Relaxed crystal structures

Mg2HgCdSe4 (I-4), relaxed in r2SCAN+rVV10:
{"group": "I-4", "cell": {"a": 6.011, "c": 12.084}, "sites": [["Mg", "2a", 0, 0, 0], ["Hg", "2b", 0, 0, 0.5], ["Mg", "2c", 0, 0.5, 0.25], ["Cd", "2d", 0, 0.5, 0.75], ["Se", "8g", 0.2361, 0.248, 0.1259]]}
